Relaxed structures: GaAs0.8125P0.1875/In0.3125Al0.6875P on GaAs(001)

Each layer is strained to the substrate's lattice, and an alloy is one quasirandom cell.

A superlattice of the two layers (Al15As20Ga24In9P28), relaxed in r2SCAN:
96
Lattice="7.9917 0 0 0 7.9917 0 0 0 33.2957" pbc="T T T"
Ga 0.024 4.021 0.722
Ga 3.974 4.011 0.718
Ga 0.023 7.966 0.686
Ga 3.975 7.977 0.706
As 2.002 4.024 2.148
As 5.992 4.006 2.098
As 1.996 7.964 2.13
As 5.997 7.981 2.082
Ga 1.994 1.995 3.495
Ga 5.998 1.995 3.478
Ga 5.954 5.997 3.521
Ga 2.037 5.997 3.567
As 4.001 1.996 4.879
As 7.987 1.997 4.902
P 4.007 5.996 4.89
As 7.981 5.995 4.913
Ga 4 4.039 6.241
Ga 4 7.948 6.242
Ga 7.988 0 6.31
Ga 7.988 3.996 6.309
As 2.021 4.002 7.678
As 5.97 4.001 7.684
As 2.022 7.985 7.675
As 5.97 7.986 7.681
Ga 2.052 1.995 9.077
Ga 5.939 1.995 9.078
Ga 2.045 5.996 9.088
Ga 5.946 5.996 9.089
P 3.997 1.994 10.43
As 7.99 1.988 10.443
P 3.996 5.995 10.437
As 7.991 6.002 10.447
Ga 3.998 0.002 11.748
Ga 3.998 3.991 11.736
Ga 7.988 3.999 11.833
Ga 7.988 7.986 11.869
As 2.028 3.993 13.174
As 5.962 3.999 13.192
As 2.044 7.989 13.212
As 5.945 7.984 13.228
Ga 2.036 2.013 14.593
Ga 5.953 2.013 14.607
Ga 2.078 5.973 14.596
Ga 5.91 5.974 14.634
As 0.005 1.999 15.934
As 0.019 5.991 15.894
P 3.971 5.893 16.02
As 3.987 2.099 16.058
In 0.028 4.015 17.544
Al 3.969 4.055 17.529
In 3.967 7.937 17.515
In 0.033 7.972 17.541
P 5.891 4.103 18.906
P 2.102 4.004 19.022
P 5.99 7.894 18.997
P 2.007 0 19.113
Al 5.98 5.979 20.335
Al 2.021 2.016 20.374
In 5.971 2.022 20.353
Al 2.014 5.981 20.373
P 4.017 5.993 21.681
P 7.972 5.979 21.657
P 0.092 2.008 21.762
P 3.901 2.001 21.802
Al 4.001 4.029 23.028
Al 7.986 4.023 23.02
Al 4 7.96 23.03
Al 7.986 7.961 23.022
P 1.997 4.107 24.282
P 2.006 7.883 24.305
P 5.982 0.001 24.372
P 5.993 3.994 24.35
In 2.018 2.013 25.693
Al 5.976 2.013 25.699
Al 2.013 5.98 25.69
Al 5.977 5.979 25.686
P 0.008 5.992 26.937
P 3.985 5.895 27.026
P 7.891 1.996 27.057
P 4.097 2.096 27.144
In 0.004 4.034 28.52
Al 3.997 4.031 28.511
In 0.005 7.951 28.518
In 3.994 7.956 28.512
P 5.892 4.12 29.918
P 2.101 3.999 29.969
P 5.994 7.876 30.018
P 2.001 0.001 30.067
Al 2.014 2.02 31.327
In 5.985 2.026 31.332
Al 2.016 5.975 31.324
Al 5.978 5.972 31.364
P 0.013 5.97 32.635
P 0.103 2.018 32.728
P 3.897 2.003 32.746
P 3.985 5.989 32.674
